Relaxed point defects in KYSiSe4 (P21)

Each is one defect in a periodic cell, named by the atoms that it adds and removes. Nearby atoms may have rearranged, and its site needn't be the most stable one. Unless it was free, the lattice is the bulk crystal's, which may come from another functional.

One interstitial H atom (HK8Se32Si8Y8, charge -1), relaxed in r2SCAN+rVV10:
57
Lattice="-3.9177 6.9123 -8.3694 -3.9177 -6.9123 -8.3694 -13.2738 0 -0.0176" pbc="T T T"
K -19.632 0.049 -16.259
K -12.949 0.039 -16.224
Se -15.381 -1.636 -14.497
Se -8.789 -1.617 -14.478
Se -15.157 1.763 -14.28
Se -8.521 1.802 -14.311
Se -18.386 0.432 -13.295
Se -11.78 0.58 -13.19
Y -17.342 3.172 -12.822
Y -14.397 -0.143 -12.11
Y -7.719 -0.062 -12.123
Se -13.195 -2.907 -11.931
Se -6.615 -2.897 -11.927
H -18.351 2.1 -11.221
Si -11.066 0.175 -11.079
Si -17.769 0.617 -11.067
Se -9.784 -1.683 -10.855
Se -16.572 -1.522 -10.852
Se -9.563 1.832 -10.676
Se -15.816 1.809 -10.624
Se -12.774 0.09 -9.647
Se -6.23 0.146 -9.636
K -12.07 -3.407 -8.858
K -5.431 -3.355 -8.921
K -12.092 3.407 -8.899
K -5.468 3.426 -8.922
K -15.653 -0.056 -7.898
K -9.073 0.019 -7.865
Se -8.255 -3.256 -7.057
Se -8.211 3.631 -7.08
Se -14.837 3.695 -7.07
Se -14.836 -3.238 -7.023
Se -4.933 -1.601 -6.137
Se -11.563 -1.657 -6.021
Se -4.61 1.795 -5.982
Se -11.281 1.791 -5.91
Si -3.377 -3.211 -5.707
Si -9.97 3.627 -5.689
Si -3.341 3.664 -5.697
Si -10.015 -3.263 -5.648
Se -14.555 0.634 -4.836
Se -7.927 0.59 -4.828
Y -6.669 -3.515 -4.64
Y -6.661 3.395 -4.643
Y -13.31 3.519 -4.592
Y -10.563 -0.086 -3.754
Y -3.912 -0.025 -3.787
Se -9.259 -2.839 -3.551
Se -2.781 -2.771 -3.573
Si -13.886 0.216 -2.716
Si -7.252 0.199 -2.705
Se -5.969 -1.654 -2.456
Se -12.663 -1.678 -2.419
Se -12.345 1.847 -2.296
Se -5.723 1.834 -2.299
Se -9.004 0.205 -1.311
Se -2.39 0.248 -1.329

One interstitial H atom (HK8Se32Si8Y8, atomic moments summing to 0.6 μB), loosely relaxed in r2SCAN+rVV10:
57
Lattice="-3.9177 6.9123 -8.3694 -3.9177 -6.9123 -8.3694 -13.2738 0 -0.0176" pbc="T T T"
K -12.971 0.022 -16.276
K -19.459 0.091 -16.21
Se -15.428 -1.593 -14.473
Se -8.782 -1.607 -14.484
Se -8.512 1.803 -14.358
Se -15.145 1.799 -14.349
Se -11.801 0.615 -13.249
Se -18.488 0.655 -13.092
Y -7.868 -0.072 -12.187
Y -14.427 -0.053 -12.148
Se -13.171 -2.856 -11.963
Se -6.581 -2.822 -11.905
Si -11.119 0.229 -11.127
Si -17.653 0.258 -11.007
Se -9.883 -1.66 -10.851
Se -16.431 -1.68 -10.81
Se -16.084 1.907 -10.712
Se -9.591 1.872 -10.741
Se -12.844 0.24 -9.708
Se -6.524 0.479 -9.576
K -5.426 -3.643 -8.909
K -12.059 -3.435 -8.927
K -12.077 3.525 -8.936
K -5.382 3.64 -8.909
H -5.972 -0.652 -8.8
K -15.555 0.04 -7.892
K -9.282 0.062 -7.882
Se -14.817 -3.264 -7.117
Se -8.23 -3.189 -7.137
Se -14.816 3.74 -7.055
Se -8.228 3.669 -7.118
Se -4.845 -1.61 -6.189
Se -11.539 -1.612 -6.108
Se -4.562 1.816 -5.984
Se -11.264 1.833 -5.931
Si -9.982 -3.228 -5.73
Si -3.316 -3.244 -5.739
Si -9.97 3.689 -5.707
Si -3.314 3.689 -5.676
Se -7.877 0.607 -4.892
Se -14.514 0.643 -4.845
Y -6.667 -3.478 -4.706
Y -6.664 3.404 -4.68
Y -13.29 -3.526 -4.635
Y -13.288 3.456 -4.6
Y -10.499 -0.034 -3.795
Y -3.865 -0.048 -3.816
Se -9.259 -2.822 -3.622
Se -2.661 -2.821 -3.609
Si -7.188 0.22 -2.771
Si -13.829 0.202 -2.732
Se -12.547 -1.654 -2.493
Se -5.927 -1.652 -2.524
Se -12.304 1.837 -2.295
Se -5.652 1.845 -2.35
Se -8.936 0.213 -1.367
Se -2.337 0.13 -1.346
